Relaxed surfaces of ScHfSb (I4/mmm)

Miller indices refer to the conventional cell with roughly a = 4.1 Å, c = 15.7 Å. A slab's termination, or an adsorbate's site, needn't be the most stable one. Unless it was free, the lattice is the bulk crystal's, which may come from another functional.

A (112) slab (10 Hf, 10 Sb and 10 Sc atoms), relaxed in r2SCAN:
30
Lattice="5.873 0 0 0 8.424 0 0 0 27.2231" pbc="T T F"
Sb 0 2.103 7.407
Sc 2.936 2.508 7.862
Hf 1.432 7.987 8.151
Hf 4.441 7.987 8.151
Sc 0 4.894 8.58
Sb 2.936 5.381 8.558
Sb 2.936 1.047 10.322
Sc 0 1.555 10.416
Hf 1.477 6.895 10.872
Hf 4.396 6.895 10.872
Sc 2.936 3.85 11.254
Sb 0 4.317 11.459
Sb 0 0.015 13.018
Sc 2.936 0.507 13.219
Hf 1.468 5.865 13.612
Hf 4.405 5.865 13.612
Sc 0 2.799 14.004
Sb 2.936 3.291 14.205
Sb 2.936 7.413 15.764
Sc 0 7.88 15.969
Hf 1.46 4.835 16.351
Hf 4.413 4.835 16.351
Sc 2.936 1.751 16.807
Sb 0 2.259 16.901
Sc 2.936 6.835 18.644
Sb 0 6.349 18.666
Hf 1.504 3.742 19.072
Hf 4.369 3.742 19.072
Sc 0 0.798 19.361
Sb 2.936 1.203 19.816

A (100) slab (10 Hf, 10 Sb and 10 Sc atoms), relaxed in r2SCAN:
30
Lattice="4.1528 0 0 0 15.7913 0 0 0 23.3057" pbc="T T F"
Sb 0 2.153 7.423
Hf 2.076 7.896 7.446
Sb 0 13.639 7.423
Hf 2.076 0 7.516
Sc 0 5.239 7.578
Sc 0 10.553 7.578
Sc 2.076 2.719 9.518
Hf 0 7.896 9.539
Sc 2.076 13.072 9.518
Hf 0 0 9.598
Sb 2.076 5.693 9.564
Sb 2.076 10.098 9.564
Hf 2.076 0 11.653
Sb 0 2.231 11.653
Sc 0 5.205 11.653
Hf 2.076 7.896 11.653
Sc 0 10.586 11.653
Sb 0 13.56 11.653
Hf 0 0 13.708
Sb 2.076 5.693 13.741
Sb 2.076 10.098 13.741
Sc 2.076 2.719 13.787
Hf 0 7.896 13.766
Sc 2.076 13.072 13.787
Sc 0 5.239 15.727
Sc 0 10.553 15.727
Hf 2.076 0 15.789
Sb 0 2.153 15.882
Hf 2.076 7.896 15.859
Sb 0 13.639 15.882

A (116) slab (12 Hf, 12 Sb and 12 Sc atoms), relaxed in r2SCAN:
36
Lattice="5.873 0 0 0 11.83 0 0 0 26.9168" pbc="T T F"
Sc 0 3.713 7.788
Sb 2.936 3.942 7.789
Hf 1.44 6.428 8.644
Hf 4.433 6.428 8.644
Sb 0 8.995 9.108
Sc 2.936 1.486 9.558
Sc 2.936 9.148 9.716
Sb 0 1.614 9.811
Hf 1.476 4.183 10.546
Hf 4.397 4.183 10.546
Sb 2.936 6.722 11.246
Sc 0 10.883 11.374
Sc 0 7.138 11.56
Sb 2.936 11.273 11.769
Hf 1.469 2 12.488
Hf 4.404 2 12.488
Sb 0 4.551 13.162
Sc 2.936 8.745 13.358
Sc 2.936 4.877 13.559
Sb 0 9.071 13.755
Hf 1.469 11.622 14.429
Hf 4.404 11.622 14.429
Sb 2.936 2.35 15.148
Sc 0 6.485 15.357
Sc 0 2.739 15.543
Sb 2.936 6.9 15.671
Hf 1.476 9.44 16.371
Hf 4.397 9.44 16.371
Sb 0 0.179 17.106
Sc 2.936 4.474 17.201
Sc 2.936 0.306 17.359
Sb 0 4.627 17.808
Hf 1.44 7.194 18.273
Hf 4.433 7.194 18.273
Sb 2.936 9.681 19.128
Sc 0 9.909 19.129

A (114) slab (10 Hf, 10 Sb and 10 Sc atoms), relaxed in r2SCAN:
30
Lattice="5.873 0 0 2.9365 9.8404 0 0 0 25.3362" pbc="T T F"
Sc 5.873 4.452 7.685
Sb 2.936 4.71 7.684
Sb 2.936 0.068 7.99
Hf 4.434 7.305 8.047
Hf 7.312 7.305 8.047
Sc 5.873 0.331 8.539
Sc 2.936 2.438 9.762
Sb 5.873 2.821 10.125
Hf 4.399 5.467 10.342
Hf 7.347 5.467 10.342
Sb 2.936 8.101 10.533
Sc 5.873 8.547 10.76
Sc 5.873 0.681 12.192
Sb 2.936 1.085 12.485
Hf 1.468 3.706 12.668
Hf 4.405 3.706 12.668
Sb 5.873 6.328 12.851
Sc 2.936 6.732 13.144
Sc 5.873 8.707 14.577
Sb 2.936 9.153 14.803
Hf 1.463 1.946 14.994
Hf 4.41 1.946 14.994
Sb 2.936 4.592 15.212
Sc 5.873 4.975 15.574
Sc 2.936 7.082 16.797
Hf 1.497 0.108 17.289
Hf 4.376 0.108 17.289
Sb 5.873 7.345 17.346
Sb 5.873 2.703 17.652
Sc 2.936 2.961 17.651

A (323) slab (20 Hf, 20 Sb and 20 Sc atoms), relaxed in r2SCAN with the first 21 atoms held:
60
Lattice="10.2692 0 0 -1.0325 11.7848 0 0 0 26.2291" pbc="T T F"
Sb 8.414 8.039 11.347
Hf 3.779 5.819 11.438
Sb 9.412 3.598 11.529
Sc 0.414 6.261 11.978
Hf 5.458 8.161 12.001
Sc 0.233 10.062 12.023
Sb 2.536 0.939 12.472
Hf 7.137 10.503 12.563
Sb 2.502 8.283 12.654
Hf 9.849 1.061 13.126
Sc 4.624 2.961 13.148
Sc 3.773 10.945 13.103
Sb 5.895 5.623 13.598
Hf 1.26 3.403 13.688
Sb 6.893 1.183 13.779
Sc 8.164 3.845 14.228
Hf 2.939 5.745 14.251
Sc 7.983 7.646 14.274
Sb 9.254 10.308 14.723
Hf 4.618 8.088 14.814
Sb -0.017 5.867 14.904
Sc 6.428 3.226 7.798
Sb 7.646 5.853 7.852
Hf 1.377 1.511 8.017
Hf 3.152 3.648 7.963
Sb 8.67 1.355 8.069
Hf 4.722 5.888 8.641
Sc 9.879 4.014 8.692
Sc -0.631 7.799 8.79
Sb 0.724 10.446 8.98
Sb 1.711 6.047 9.147
Hf 6.34 8.17 9.206
Hf 8.042 10.589 9.563
Sc 3.769 0.761 9.798
Sc 3.014 8.622 9.783
Sb 5.069 3.353 10.282
Sb 5.064 10.68 10.287
Hf 0.341 1.027 10.447
Sc 7.354 1.543 10.841
Hf 2.087 3.41 10.756
Sc 7.149 5.386 10.866
Sc 2.059 0.578 15.408
Sc 1.264 8.528 15.369
Hf 6.295 10.422 15.361
Sb 3.33 10.571 15.91
Sb 3.346 3.244 15.957
Hf 8.933 0.98 16.083
Sc 5.655 1.409 16.458
Sc 5.438 5.309 16.481
Hf 0.369 3.29 16.619
Hf 2.129 5.796 17.018
Sb 6.734 7.915 17.141
Sb 7.704 3.485 17.241
Sc 9.066 6.124 17.47
Sc 8.935 9.897 17.503
Hf 3.761 8.121 17.651
Hf 5.386 10.548 17.992
Sb 0.773 0.76 18.157
Sb 0.847 8.113 18.391
Sc 2.079 10.802 18.423

A (211) slab (24 Hf, 24 Sb and 24 Sc atoms), relaxed in r2SCAN:
72
Lattice="9.286 0 0 -3.7144 15.9001 0 0 0 26.0669" pbc="T T F"
Sc 2.839 12.979 8.032
Sb 2.928 10.089 8.058
Sb 0.069 2.2 8.18
Sc -0.018 5.198 8.166
Hf -1.667 15.883 8.246
Hf 1.076 15.752 8.26
Sb 2.832 5.709 8.543
Sb 5.648 13.693 8.611
Hf 7.278 7.801 8.696
Hf 7.499 0.068 9.1
Sc 2.761 2.814 9.206
Sc 5.568 10.824 9.19
Hf 1.113 8.032 9.388
Sc 5.656 5.298 9.658
Sb 5.605 2.343 9.797
Sc -0.919 13.333 9.778
Hf 4.044 8.078 9.868
Sb -0.894 10.306 9.889
Sb 1.865 13.931 10.523
Hf 0.629 0.242 10.581
Sb -0.943 5.991 10.719
Sc 1.897 10.951 10.765
Sc 8.312 3.029 10.921
Hf 3.633 0.293 11.017
Sc 1.892 5.537 11.413
Hf 6.481 8.299 11.357
Sc 4.61 13.504 11.513
Sb 4.635 10.576 11.875
Hf 6.625 0.443 11.956
Sb 1.815 2.631 11.966
Hf -0.063 8.415 12.146
Sb 4.659 6.158 12.316
Sc 4.705 3.202 12.534
Sb -1.895 14.131 12.469
Hf 2.771 8.428 12.643
Sc -1.866 11.186 12.739
Sc 0.938 13.749 13.328
Hf 0.015 0.607 13.424
Sc 7.367 5.832 13.533
Sb 0.967 10.804 13.597
Sb 7.413 2.877 13.751
Hf 2.849 0.619 13.921
Sb 0.971 6.404 14.101
Hf 5.446 8.591 14.111
Sb 3.723 14.359 14.192
Sc 3.747 11.431 14.554
Hf 5.591 0.736 14.71
Sc 0.894 3.498 14.654
Hf -0.847 8.742 15.05
Sc 3.76 6.006 15.146
Sb 3.729 3.043 15.348
Sc -2.825 13.983 15.302
Hf 2.157 8.793 15.486
Sb 6.493 11.004 15.544
Hf 8.027 0.957 16.198
Sb -0.035 14.629 16.178
Sb 6.466 6.691 16.27
Sc -0.01 11.601 16.289
Sc 6.415 3.737 16.409
Hf 1.673 1.003 16.678
Sc 0.025 6.22 16.861
Sc 2.789 14.111 16.877
Hf 4.573 8.967 16.967
Hf 4.793 1.234 17.371
Sb -0.046 3.326 17.524
Sb 2.71 11.242 17.456
Hf 0.739 9.051 17.821
Hf -2.004 9.183 17.807
Sc 2.804 3.836 17.901
Sb 2.717 6.834 17.887
Sc 5.519 11.955 18.035
Sb 5.43 14.845 18.009

A (211) slab (36 Hf, 36 Sb and 36 Sc atoms), relaxed in r2SCAN:
108
Lattice="9.286 0 0 -3.7144 15.9001 0 0 0 31.6004" pbc="T T F"
Sc 2.826 12.978 8.031
Sb 0.062 2.188 8.138
Sc -0.011 5.187 8.129
Sb 2.918 10.08 8.074
Hf -1.664 15.874 8.17
Hf 1.076 15.764 8.251
Sb 2.83 5.712 8.57
Sb 5.633 13.696 8.592
Hf 7.298 7.778 8.674
Hf 7.481 0.078 9.12
Sc 2.759 2.806 9.176
Sc 5.538 10.825 9.197
Hf 1.067 8.029 9.321
Sc 5.628 5.308 9.681
Sc -0.919 13.332 9.741
Sb 5.59 2.348 9.825
Sb -0.909 10.312 9.867
Hf 3.953 8.093 9.977
Hf 0.668 0.222 10.5
Sb 1.853 13.931 10.512
Sb -0.932 5.961 10.683
Sc 1.884 10.955 10.782
Sc 8.308 3.009 10.887
Hf 3.625 0.29 11.021
Hf 6.496 8.281 11.322
Sc 1.886 5.536 11.451
Sc 4.595 13.507 11.503
Sb 1.82 2.629 11.94
Sb 4.624 10.568 11.885
Hf 6.564 0.423 11.984
Hf -0.016 8.397 12.093
Sb 4.653 6.153 12.345
Sb -1.892 14.122 12.431
Sc 4.68 3.193 12.594
Sc -1.859 11.184 12.703
Hf 2.776 8.435 12.802
Hf -0.001 0.551 13.255
Sc 0.934 13.731 13.295
Sc 7.399 5.771 13.458
Sb 0.951 10.784 13.626
Sb 7.418 2.832 13.728
Hf 2.825 0.63 13.925
Hf 5.474 8.59 14.036
Sb 0.945 6.415 14.16
Sb 3.701 14.357 14.234
Sc 3.717 11.426 14.549
Sc 0.91 3.483 14.635
Hf 5.57 0.73 14.768
Hf -0.92 8.715 14.889
Sc 3.72 5.988 15.168
Sc -2.802 13.956 15.27
Sb 3.739 3.039 15.475
Hf 1.98 8.808 15.639
Sb 6.491 11.007 15.555
Hf 8.234 0.878 15.961
Sb 0.009 14.579 16.046
Sb 6.476 6.646 16.125
Sc 0.017 11.63 16.33
Sc 6.495 3.698 16.433
Hf 1.849 0.971 16.711
Hf 4.645 8.956 16.832
Sc 0.019 6.203 16.966
Sc 2.783 14.159 17.052
Sb -0.017 3.271 17.441
Sb 2.8 11.229 17.366
Hf 4.741 1.095 17.565
Hf -1.896 9.056 17.675
Sb 2.796 6.854 17.872
Sb 5.55 14.802 17.974
Sc 2.815 3.915 18.142
Hf 0.929 9.135 18.345
Sc 5.566 11.855 18.305
Hf 7.439 1.251 18.798
Sc -0.927 14.401 18.897
Sc 5.534 6.492 19.007
Sb -0.894 11.464 19.169
Sb 5.562 3.532 19.256
Hf 0.945 1.288 19.507
Hf 3.65 9.263 19.617
Sb -0.891 7.056 19.661
Sb 1.876 15.017 19.715
Sc -0.957 4.149 20.15
Sc 1.906 12.078 20.097
Hf 3.719 1.404 20.279
Hf 6.589 9.396 20.579
Sc 1.906 6.676 20.713
Sc 4.617 14.631 20.819
Sb 1.861 3.725 20.917
Hf 0.261 9.463 21.1
Sb 4.648 11.654 21.088
Hf 6.262 1.592 21.623
Sb -1.877 15.273 21.733
Sb 4.624 7.338 21.775
Sc 4.586 4.378 21.92
Sc -1.867 12.254 21.859
Hf -0.138 1.656 22.28
Sc 7.455 6.88 22.424
Sc 0.962 14.76 22.403
Hf 2.734 9.608 22.481
Hf 2.917 1.907 22.927
Sb 7.384 3.973 23.03
Sb 0.868 11.89 23.009
Hf 5.425 9.822 23.35
Hf -1.122 9.711 23.43
Sc 0.94 4.498 23.471
Sb 0.867 7.497 23.462
Sb 3.583 15.506 23.526
Sc 3.674 12.608 23.569

A (312) slab (16 Hf, 16 Sb and 16 Sc atoms), relaxed in r2SCAN with the first 20 atoms held:
48
Lattice="8.424 0 0 -4.0945 12.4778 0 0 0 24.6394" pbc="T T F"
Hf 6.889 2.951 10.377
Hf 4.841 9.19 10.377
Sc 2.787 6.443 10.575
Sb 5.332 0.368 10.662
Sb 1.045 1.725 11.386
Sc -0.505 8.127 11.473
Hf 5.865 5.38 11.672
Hf 3.818 11.619 11.672
Sc 3.811 2.633 11.871
Sb 2.261 9.035 11.958
Sb -2.026 10.392 12.682
Sc 0.519 4.317 12.769
Hf 6.889 1.569 12.967
Hf 4.841 7.808 12.967
Sc 0.74 11.3 13.166
Sb 3.285 5.224 13.253
Sb -1.003 6.582 13.977
Sc 1.542 0.506 14.064
Hf 5.865 3.998 14.263
Hf 3.818 10.237 14.263
Sb 1.963 0.746 7.473
Sc 0.5 6.954 7.791
Hf -1.327 4.22 7.909
Sb 3.296 8.088 7.97
Hf 4.862 10.655 8.005
Sc 4.722 1.558 8.157
Sb -0.97 9.346 8.714
Sc 1.524 3.296 8.945
Hf 5.866 6.855 8.939
Hf 7.845 0.694 8.978
Sb 4.341 4.252 9.234
Sc 1.826 10.297 9.308
Sb 0.006 5.533 10.169
Sc -1.551 11.949 10.172
Sb 4.324 1.417 14.471
Sc 1.786 7.478 14.467
Sc -1.591 9.13 15.331
Sb -0.012 2.697 15.405
Hf 6.887 0.094 15.701
Sc 2.806 3.653 15.695
Hf 4.909 6.255 15.661
Sb 1.205 10.081 15.925
Sc -0.392 5.391 16.483
Hf 3.797 8.772 16.634
Hf 5.656 2.729 16.73
Sb -3.061 11.339 16.669
Sc -0.265 12.473 16.849
Sb 2.366 6.203 17.166

A (110) slab (10 Hf, 10 Sb and 10 Sc atoms), relaxed in r2SCAN with the first 12 atoms held:
30
Lattice="5.873 0 0 -2.9365 7.8956 0 0 0 28.2142" pbc="T T F"
Sb 2.936 2.207 11.905
Sc 0 2.738 11.905
Sc 2.936 5.158 11.905
Sb 0 5.689 11.905
Hf 1.468 0 13.373
Hf 4.405 0 13.373
Sb 0 2.207 14.841
Sc 2.936 2.738 14.841
Sc 0 5.158 14.841
Sb 2.936 5.689 14.841
Hf 1.468 0 16.309
Hf 4.405 0 16.309
Hf 1.509 0 7.598
Hf 4.364 0 7.598
Sb 0 2.266 8.885
Sb 2.936 5.63 8.885
Sc 2.936 2.629 9.004
Sc 0 5.266 9.004
Hf 1.452 0 10.439
Hf 4.421 0 10.439
Sb 2.936 2.186 17.754
Sc 0 2.737 17.808
Sc 2.936 5.159 17.808
Sb 0 5.709 17.754
Hf 1.471 0 19.339
Hf 4.402 0 19.339
Sc 2.936 2.793 20.529
Sc 0 5.103 20.529
Sb 0 2.181 20.809
Sb 2.936 5.714 20.809

A (301) slab (16 Hf, 16 Sb and 16 Sc atoms), relaxed in r2SCAN with the first 18 atoms held:
48
Lattice="4.1528 0 0 -2.0764 23.7777 0 0 0 25.7742" pbc="T T F"
Sb 2.076 21.217 10.994
Hf 0 23.415 11.187
Sb 0 1.836 11.379
Sc 0 4.776 11.637
Hf 2.076 7.503 11.876
Sc 0 10.23 12.115
Sb 0 13.17 12.373
Hf 2.076 15.368 12.566
Sb 0 17.567 12.758
Sc 0 20.507 13.016
Hf 2.076 23.234 13.255
Sc 2.076 2.183 13.494
Sb 2.076 5.123 13.752
Hf 0 7.321 13.945
Sb 2.076 9.52 14.137
Sc 2.076 12.46 14.395
Hf 0 15.187 14.634
Sc 2.076 17.914 14.873
Sc 0 5.35 7.597
Hf 2.076 7.883 7.692
Sc 0 10.503 8.055
Sb 0 13.597 8.155
Hf 2.076 15.736 8.43
Sb 0 17.894 8.536
Sc 0 20.954 8.977
Hf 2.076 23.617 9.086
Sc 2.076 2.462 9.376
Sb 2.076 5.492 9.635
Hf 0 7.698 9.791
Sb 2.076 9.884 10.014
Sc 2.076 12.856 10.195
Hf 0 15.555 10.503
Sc 2.076 18.259 10.681
Sb 2.076 20.857 15.129
Hf 0 23.036 15.35
Sb 0 1.452 15.521
Sc 0 4.399 15.794
Hf 2.076 7.068 15.973
Sc 0 9.86 16.383
Sb 0 12.876 16.568
Hf 2.076 15.02 16.702
Sb 0 17.163 16.942
Sc 0 20.225 17.067
Hf 2.076 22.853 17.438
Sc 2.076 1.709 17.548
Sb 2.076 4.727 17.965
Hf 0 6.879 18.083
Sb 2.076 8.925 18.313

A (301) slab (32 Hf, 32 Sb and 32 Sc atoms), relaxed in r2SCAN:
96
Lattice="4.1528 0 0 0 47.5555 0 0 0 26.0319" pbc="T T F"
Hf 0 0.407 7.583
Sc 2.076 2.903 7.864
Sb 2.076 5.958 7.913
Sb 0 29.916 8.003
Hf 0 8.075 8.198
Sb 2.076 10.216 8.3
Sc 0 27.106 8.271
Hf 2.076 31.991 8.34
Sb 0 34.097 8.412
Sc 2.076 13.225 8.704
Hf 0 15.834 8.792
Sc 0 37.117 8.752
Hf 2.076 39.726 8.83
Sc 2.076 18.436 9.129
Sc 0 42.313 9.135
Sb 2.076 21.493 9.206
Sb 0 45.4 9.177
Hf 0 23.578 9.539
Hf 2.076 0.057 9.569
Sb 2.076 25.755 9.615
Sb 0 2.269 9.832
Sc 0 5.223 9.967
Sc 2.076 28.926 10.068
Hf 2.076 7.899 10.283
Hf 0 31.731 10.406
Sc 0 10.556 10.465
Sc 2.076 34.428 10.549
Sb 0 13.487 10.738
Sb 2.076 37.376 10.779
Hf 2.076 15.674 10.888
Hf 0 39.566 10.925
Sb 0 17.849 11.087
Sb 2.076 41.752 11.111
Sc 0 20.809 11.258
Sc 2.076 44.713 11.293
Hf 2.076 23.48 11.581
Hf 0 47.389 11.574
Sc 0 26.336 11.736
Sc 2.076 2.555 11.94
Sb 2.076 5.514 12.109
Sb 0 29.284 12.246
Hf 0 7.694 12.361
Hf 2.076 31.497 12.429
Sb 2.076 9.893 12.565
Sb 0 33.766 12.613
Sc 2.076 12.835 12.793
Sc 0 36.721 12.826
Hf 0 15.49 13
Hf 2.076 39.387 13.032
Sc 2.076 18.156 13.206
Sc 0 42.042 13.239
Sb 2.076 21.111 13.419
Sb 0 44.984 13.467
Hf 0 23.38 13.603
Hf 2.076 47.183 13.671
Sb 2.076 25.593 13.786
Sb 0 1.808 13.922
Sc 0 4.767 14.092
Sc 2.076 28.541 14.296
Hf 2.076 7.488 14.458
Hf 0 31.397 14.451
Sc 0 10.164 14.739
Sc 2.076 34.068 14.773
Sb 0 13.125 14.921
Sb 2.076 37.028 14.945
Hf 2.076 15.311 15.106
Hf 0 39.203 15.144
Sb 0 17.501 15.253
Sb 2.076 41.39 15.294
Sc 0 20.449 15.483
Hf 2.076 23.146 15.626
Sc 2.076 44.321 15.567
Hf 0 46.978 15.749
Sc 0 25.951 15.964
Sc 2.076 2.099 16.065
Sb 2.076 5.052 16.2
Sb 0 29.122 16.417
Hf 0 7.264 16.463
Hf 2.076 31.299 16.493
Sb 0 33.384 16.826
Sb 2.076 9.477 16.855
Sc 2.076 12.564 16.897
Sc 0 36.441 16.903
Hf 0 15.151 17.202
Hf 2.076 39.043 17.239
Sc 2.076 17.76 17.28
Sc 0 41.652 17.328
Sb 2.076 20.78 17.62
Hf 0 22.886 17.692
Sb 0 44.661 17.732
Sc 2.076 27.771 17.761
Hf 2.076 46.802 17.834
Sb 2.076 24.961 18.029
Sb 0 1.364 18.119
Sc 0 4.419 18.167
Hf 2.076 6.914 18.449
